Relaxed point defects in Y2O3 (Pnma)

Each is one defect in a periodic cell, named by the atoms that it adds and removes. Nearby atoms may have rearranged, and its site needn't be the most stable one. Unless it was free, the lattice is the bulk crystal's, which may come from another functional.

One interstitial Be atom (BeO72Y48), loosely relaxed in r2SCAN:
121
Lattice="5.9752 -9.9441 0 5.9752 9.9441 0 0 0 12.9259" pbc="T T T"
Y 10.418 -0.727 0.416
Y 4.444 5.7 0.416
Y 4.449 -4.135 0.659
Y 4.448 -0.835 0.66
Y 4.459 2.463 0.665
Y 10.434 2.512 0.665
O 6.843 -7.44 0.806
O 6.827 -4.14 0.819
O 0.787 -0.761 0.832
O 6.827 -0.831 0.818
O 6.844 2.47 0.806
O 6.764 5.737 0.834
O 9.12 -2.486 1.145
O 3.105 -2.485 1.34
O 3.17 0.828 1.429
O 9.166 0.82 1.402
O 9.147 4.147 1.431
O 3.189 4.153 1.401
Be 10.195 -2.485 2.2
Y 1.139 0.899 2.546
Y 7.115 4.073 2.548
Y 7.021 7.461 2.503
Y 7.079 -5.757 2.558
Y 7.05 -2.485 2.617
Y 7.077 0.787 2.558
O 10.899 -1.196 2.73
O 4.923 6.17 2.731
O 5.242 -7.459 2.812
O 5.218 -4.126 2.834
O 5.219 -0.844 2.833
O 5.244 2.487 2.811
O 2.178 -0.872 3.607
O 8.244 2.449 3.61
O 2.267 2.523 3.61
O 8.152 5.847 3.606
O 8.208 -4.115 3.684
O 8.208 -0.855 3.684
Y 4.098 -5.824 3.891
Y 4.031 -2.484 3.885
Y 10.049 0.786 3.862
Y 4.098 0.853 3.888
Y 4.075 4.186 3.862
Y 9.941 -2.485 4.465
O 6.176 -9.154 4.893
O 6.176 4.183 4.891
O 6.119 -5.821 5.048
O 6.119 0.852 5.05
O 6.124 -2.485 5.07
O 6.077 7.458 5.244
O 3.813 -4.143 5.624
O 3.812 -0.826 5.623
O 3.833 2.481 5.634
O 9.809 2.491 5.634
Y 7.43 -7.467 5.768
Y 1.466 -0.824 5.785
O 9.786 -0.729 5.774
Y 7.43 2.499 5.768
O 3.811 5.703 5.774
Y 7.44 5.796 5.785
Y 7.366 -4.179 5.854
Y 7.365 -0.793 5.855
Y 4.538 -5.804 7.109
Y 4.548 -2.482 7.095
Y 4.539 0.831 7.11
O 2.145 0.821 7.247
Y 10.468 0.86 7.154
Y 4.493 4.112 7.154
O 8.12 4.153 7.248
O 8.111 -5.86 7.29
O 2.175 -2.486 7.274
O 8.186 -2.486 7.255
O 8.111 0.89 7.29
Y 4.616 7.459 7.272
O 5.858 -4.142 7.807
O 5.86 -0.828 7.809
O 5.81 -7.449 7.892
O 5.81 2.477 7.893
O 5.808 5.763 7.983
O 5.809 9.154 7.984
Y 7.908 -4.143 9.024
Y 1.969 -0.826 9.02
Y 7.91 -0.826 9.023
Y 1.897 2.489 9.01
Y 7.872 2.485 9.01
Y 7.942 5.799 9.021
O 3.759 -5.767 9.275
O 3.796 -2.486 9.284
O 9.733 -2.486 9.334
O 3.758 0.798 9.275
O 9.718 0.84 9.295
O 3.742 4.134 9.295
O 6.741 -5.778 10.092
O 6.764 -2.485 10.082
O 0.802 0.823 10.083
O 6.741 0.807 10.092
O 6.777 4.15 10.084
O 6.806 7.459 10.064
Y 4.896 -7.435 10.344
Y 10.953 -0.81 10.262
Y 4.896 2.466 10.344
Y 4.979 5.783 10.262
Y 4.923 -4.135 10.37
Y 4.922 -0.835 10.368
O 8.861 -4.166 11.526
O 2.854 -4.14 11.527
O 2.854 -0.83 11.526
O 8.861 -0.804 11.526
O 2.847 2.491 11.508
O 8.823 2.483 11.508
O 5.229 7.459 12.049
O 5.152 -5.786 12.114
O 5.172 -2.484 12.108
O 5.152 0.816 12.114
O 11.16 0.908 12.051
O 5.186 4.066 12.052
Y 1.578 0.843 12.242
Y 7.553 4.131 12.243
Y 7.521 -5.805 12.255
Y 1.586 -2.484 12.259
Y 7.547 -2.486 12.267
Y 7.521 0.835 12.255

One interstitial Be atom (BeO72Y48, charge +1, atomic moments summing to 0.8 μB), loosely relaxed in r2SCAN:
121
Lattice="5.9752 -9.9441 0 5.9752 9.9441 0 0 0 12.9259" pbc="T T T"
Y 10.418 -0.732 0.424
Y 4.444 5.707 0.424
Y 4.444 -4.131 0.654
Y 4.444 -0.836 0.655
Y 4.455 2.46 0.659
Y 10.431 2.508 0.659
O 6.842 -7.438 0.806
O 6.83 -4.144 0.823
O 0.785 -0.761 0.834
O 6.83 -0.828 0.821
O 6.842 2.471 0.806
O 6.76 5.735 0.837
O 9.127 -2.486 1.168
O 3.102 -2.484 1.337
O 3.174 0.826 1.429
O 9.169 0.818 1.405
O 9.153 4.146 1.429
O 3.196 4.154 1.404
Be 10.187 -2.485 2.228
Y 7.082 0.797 2.549
Y 1.148 0.89 2.543
Y 7.128 4.084 2.548
Y 7.019 7.459 2.519
Y 7.088 -5.767 2.552
Y 7.065 -2.485 2.621
O 10.905 -1.195 2.733
O 4.929 6.168 2.734
O 5.236 -7.466 2.814
O 5.215 -4.126 2.835
O 5.216 -0.846 2.833
O 5.236 2.498 2.814
O 2.184 -0.871 3.605
O 8.238 2.447 3.607
O 2.263 2.522 3.608
O 8.16 5.847 3.605
O 8.188 -4.132 3.683
O 8.188 -0.836 3.682
Y 4.106 -5.822 3.894
Y 4.044 -2.485 3.887
Y 10.06 0.783 3.864
Y 4.111 0.852 3.889
Y 4.081 4.191 3.866
Y 9.936 -2.485 4.475
O 6.184 -9.154 4.893
O 6.181 4.184 4.891
O 6.119 -5.824 5.049
O 6.125 -2.486 5.075
O 6.121 0.854 5.05
O 6.088 7.458 5.231
O 3.814 -4.145 5.626
O 3.814 -0.823 5.623
O 3.837 2.482 5.633
O 9.812 2.489 5.634
Y 7.428 -7.466 5.771
Y 1.466 -0.826 5.79
O 9.788 -0.703 5.762
Y 7.429 2.502 5.77
O 3.812 5.678 5.764
Y 7.441 5.796 5.788
Y 7.361 -4.178 5.852
Y 7.362 -0.794 5.852
Y 4.538 -5.8 7.107
Y 4.55 -2.482 7.094
Y 4.539 0.827 7.108
O 8.198 -2.487 7.238
O 2.144 0.827 7.247
Y 10.476 0.865 7.152
Y 4.5 4.107 7.151
O 8.119 4.148 7.249
O 8.109 -5.857 7.29
O 2.174 -2.487 7.275
O 8.109 0.888 7.288
Y 4.628 7.46 7.259
O 5.856 -4.14 7.812
O 5.859 -0.83 7.813
O 5.808 -7.446 7.892
O 5.807 2.474 7.892
O 5.808 5.762 7.968
O 5.81 9.156 7.969
Y 7.899 -4.147 9.024
Y 1.958 -0.828 9.017
Y 7.903 -0.823 9.021
Y 1.887 2.486 9.008
Y 7.862 2.488 9.008
Y 7.929 5.801 9.021
O 3.761 -5.765 9.279
O 3.797 -2.487 9.288
O 9.741 -2.486 9.326
O 3.76 0.797 9.278
O 9.722 0.837 9.297
O 3.746 4.139 9.298
O 6.744 -5.778 10.087
O 6.771 -2.484 10.074
O 0.804 0.819 10.081
O 6.745 0.806 10.087
O 6.778 4.153 10.082
O 6.805 7.461 10.062
Y 4.885 -7.436 10.346
Y 10.94 -0.811 10.267
Y 4.885 2.465 10.345
Y 4.969 5.785 10.27
Y 4.916 -4.135 10.371
Y 4.912 -0.836 10.367
O 8.857 -4.162 11.521
O 2.855 -4.138 11.531
O 2.853 -0.832 11.531
O 8.854 -0.808 11.522
O 2.843 2.491 11.507
O 8.818 2.484 11.507
O 5.152 -5.786 12.112
O 5.176 -2.484 12.107
O 5.152 0.814 12.11
O 11.159 0.905 12.052
O 5.184 4.067 12.054
O 5.226 7.46 12.05
Y 1.579 0.842 12.247
Y 7.554 4.134 12.246
Y 7.522 -5.802 12.252
Y 1.583 -2.487 12.267
Y 7.549 -2.488 12.267
Y 7.522 0.835 12.254

One interstitial Be atom (BeO144Y96, charge +2), relaxed in r2SCAN:
241
Lattice="-11.9504 -9.9441 0 11.9504 -9.9441 0 0 -9.9441 12.9259" pbc="T T T"
Y -1.247 -10.773 0.51
Y -1.558 -17.397 0.649
Y -7.549 -14.085 0.644
Y -1.551 -14.075 0.635
Y 10.386 -10.773 0.645
Y -7.55 -7.46 0.644
Y -1.551 -7.471 0.635
Y -1.558 -4.149 0.649
Y 4.441 -14.098 0.654
Y -7.59 -10.772 0.682
Y 4.444 -10.773 0.657
Y 4.442 -7.447 0.653
O 0.813 -17.397 0.809
O 0.831 -14.073 0.805
O 6.814 -14.095 0.814
O -11.144 -10.772 0.809
O 0.949 -10.773 0.772
O 6.809 -10.773 0.805
O 0.832 -7.472 0.805
O 6.814 -7.45 0.814
O 0.814 -4.148 0.81
O -5.138 -14.067 0.863
O -5.138 -7.478 0.863
O -4.951 -10.773 0.986
O -2.827 -15.724 1.398
O 3.13 -15.743 1.395
O -8.849 -12.435 1.408
O 3.168 -12.44 1.394
O 9.11 -12.432 1.392
O -2.814 -12.197 1.398
O -2.813 -9.349 1.398
O -8.85 -9.11 1.408
O 3.168 -9.105 1.394
O 9.11 -9.113 1.391
O -2.826 -5.821 1.399
O 3.131 -5.802 1.395
Be -3.491 -10.773 1.751
Y 1.133 -12.438 2.548
Y 1.133 -9.108 2.548
Y 1.041 -19.058 2.552
Y -4.886 -15.798 2.561
Y 1.084 -15.748 2.557
Y 7.064 -15.692 2.561
Y -10.91 -12.432 2.553
Y 7.065 -12.415 2.551
Y 7.065 -9.131 2.551
Y 1.084 -5.797 2.557
Y -5.078 -12.576 2.697
Y -5.078 -8.97 2.697
O -0.784 -20.717 2.83
O -0.777 -17.406 2.83
O 5.148 -17.406 2.842
O -6.802 -14.084 2.842
O -0.782 -14.073 2.81
O 5.216 -14.094 2.834
O -6.821 -10.773 2.828
O -0.7 -10.773 2.79
O 5.224 -10.773 2.833
O -0.781 -7.473 2.81
O 5.216 -7.452 2.834
O -0.777 -4.14 2.83
O -3.743 -10.773 3.408
O 2.176 -20.717 3.635
O -3.752 -17.416 3.622
O 2.193 -17.414 3.631
O -9.757 -14.076 3.631
O -3.758 -14.095 3.618
O 2.222 -14.093 3.629
O 8.198 -14.074 3.622
O 2.247 -10.773 3.626
O 8.195 -10.773 3.626
O -3.759 -7.451 3.618
O 2.223 -7.453 3.629
Y -1.917 -19.062 3.9
Y 3.969 -19.065 3.911
Y -7.886 -15.753 3.907
Y -1.899 -15.75 3.897
Y 4.064 -15.736 3.907
Y -7.981 -12.425 3.912
Y -1.864 -12.436 3.896
Y 4.095 -12.428 3.913
Y 10.033 -12.428 3.9
Y -1.863 -9.11 3.896
Y 4.096 -9.118 3.913
Y -1.899 -5.796 3.897
O -5.815 -15.741 5.048
O 6.134 -15.749 5.048
O -5.784 -12.433 4.975
O -5.784 -9.113 4.975
O 0.129 -22.375 5.072
O 0.129 -19.059 5.072
O 0.148 -15.737 5.05
O 0.148 -12.425 5.065
O 6.131 -12.429 5.061
O 0.148 -9.121 5.066
O 6.131 -9.117 5.061
O 0.148 -5.809 5.051
O -2.169 -20.717 5.649
O 3.81 -20.717 5.632
O -8.13 -17.404 5.65
O -2.166 -17.395 5.644
O 3.812 -17.415 5.642
O -8.139 -14.075 5.643
O -2.158 -14.085 5.634
O 3.82 -14.086 5.65
O 9.784 -14.096 5.644
O -2.212 -10.773 5.571
O -2.158 -7.461 5.634
O 3.827 -10.773 5.657
Y 1.404 -20.717 5.817
Y -4.541 -17.404 5.804
Y 1.417 -17.401 5.81
Y 7.428 -17.393 5.822
Y -10.533 -14.089 5.81
Y -4.522 -14.097 5.822
Y 1.439 -14.086 5.808
Y 7.409 -14.086 5.804
Y -4.543 -10.773 5.807
Y 1.45 -10.773 5.806
Y 7.411 -10.773 5.813
Y 1.44 -7.46 5.808
Y -1.449 -22.382 7.106
Y -7.408 -19.061 7.13
Y -1.448 -19.052 7.106
Y 4.532 -19.058 7.116
Y -7.407 -15.746 7.114
Y -1.437 -15.742 7.115
Y 4.543 -15.743 7.113
Y 10.514 -15.748 7.115
Y -7.418 -12.432 7.116
Y -1.433 -12.434 7.108
Y 4.542 -12.428 7.13
Y -1.433 -9.111 7.109
O 2.157 -22.369 7.273
O -3.819 -19.057 7.28
O 2.157 -19.065 7.273
O -9.789 -15.746 7.274
O -3.809 -15.742 7.278
O 2.161 -15.745 7.273
O 8.141 -15.747 7.277
O -3.809 -12.42 7.26
O 2.164 -12.429 7.281
O 8.131 -12.432 7.28
O -3.809 -9.125 7.26
O 2.164 -9.116 7.281
O 5.854 -20.717 7.794
O 5.836 -17.406 7.843
O -6.114 -14.083 7.843
O -0.158 -10.773 7.839
O -0.15 -24.036 7.86
O -6.125 -20.717 7.883
O -0.177 -20.717 7.893
O -6.121 -17.399 7.863
O -0.15 -17.397 7.861
O -0.154 -14.083 7.86
O 5.829 -14.09 7.862
O -0.154 -7.462 7.861
Y 1.913 -24.041 9.01
Y -4.087 -20.717 9.036
Y 1.932 -20.717 9.015
Y -10.044 -17.409 9.021
Y -4.072 -17.401 9.006
Y 1.913 -17.393 9.01
Y 7.885 -17.401 9.028
Y -4.066 -14.089 9.028
Y 1.906 -14.081 9.021
Y 7.878 -14.089 9.006
Y -4.064 -10.773 9.017
Y 1.903 -10.773 9.018
O -2.214 -22.391 9.29
O 3.778 -22.375 9.283
O -8.192 -19.06 9.313
O 3.777 -19.058 9.283
O -2.214 -19.043 9.291
O -8.182 -15.752 9.292
O -2.217 -15.752 9.303
O 3.768 -15.737 9.292
O 9.733 -15.738 9.303
O -2.217 -12.435 9.287
O 3.758 -12.429 9.314
O -2.217 -9.111 9.287
O 0.774 -25.696 10.094
O -5.208 -22.394 10.107
O 0.798 -22.379 10.071
O 0.798 -19.055 10.072
O 6.748 -19.064 10.078
O -5.208 -19.04 10.108
O -5.194 -15.748 10.094
O 0.774 -15.738 10.094
O 6.756 -15.742 10.093
O -5.202 -12.426 10.078
O 0.771 -12.426 10.087
O 0.771 -9.12 10.087
Y -1.066 -24.04 10.348
Y -1.064 -20.717 10.261
Y -1.066 -17.394 10.348
Y -7.067 -20.717 10.391
Y 4.91 -20.717 10.365
Y -7.054 -17.398 10.361
Y 4.903 -17.399 10.359
Y 10.866 -17.406 10.361
Y -7.048 -14.091 10.359
Y -1.085 -14.084 10.361
Y 4.896 -14.092 10.361
Y -1.087 -10.773 10.36
O 2.865 -24.055 11.513
O -3.142 -20.717 11.483
O 2.871 -20.717 11.486
O 8.811 -20.717 11.512
O -9.093 -17.411 11.55
O 2.865 -17.378 11.513
O 8.812 -17.392 11.52
O -3.139 -14.097 11.521
O 2.857 -14.078 11.55
O -3.11 -24.009 11.592
O -9.11 -20.717 11.556
O -3.11 -17.425 11.593
O -0.827 -25.662 12.124
O -0.773 -22.384 12.081
O 5.158 -22.382 12.107
O -0.773 -19.05 12.082
O 5.159 -19.052 12.107
O 11.115 -19.053 12.102
O -6.783 -15.767 12.118
O -0.827 -15.772 12.124
O 5.167 -15.722 12.117
O -0.835 -12.436 12.102
Y 1.62 -22.391 12.232
O -6.763 -22.323 12.17
O -6.763 -19.109 12.17
Y 1.62 -19.043 12.232
Y 1.553 -25.692 12.275
Y -4.412 -22.371 12.272
Y 7.534 -22.378 12.262
Y -10.415 -19.058 12.27
Y -4.411 -19.063 12.272
Y 7.534 -19.056 12.262
Y -4.416 -15.752 12.28
Y 1.553 -15.742 12.275
Y 7.534 -15.738 12.279
Y 1.536 -12.431 12.271
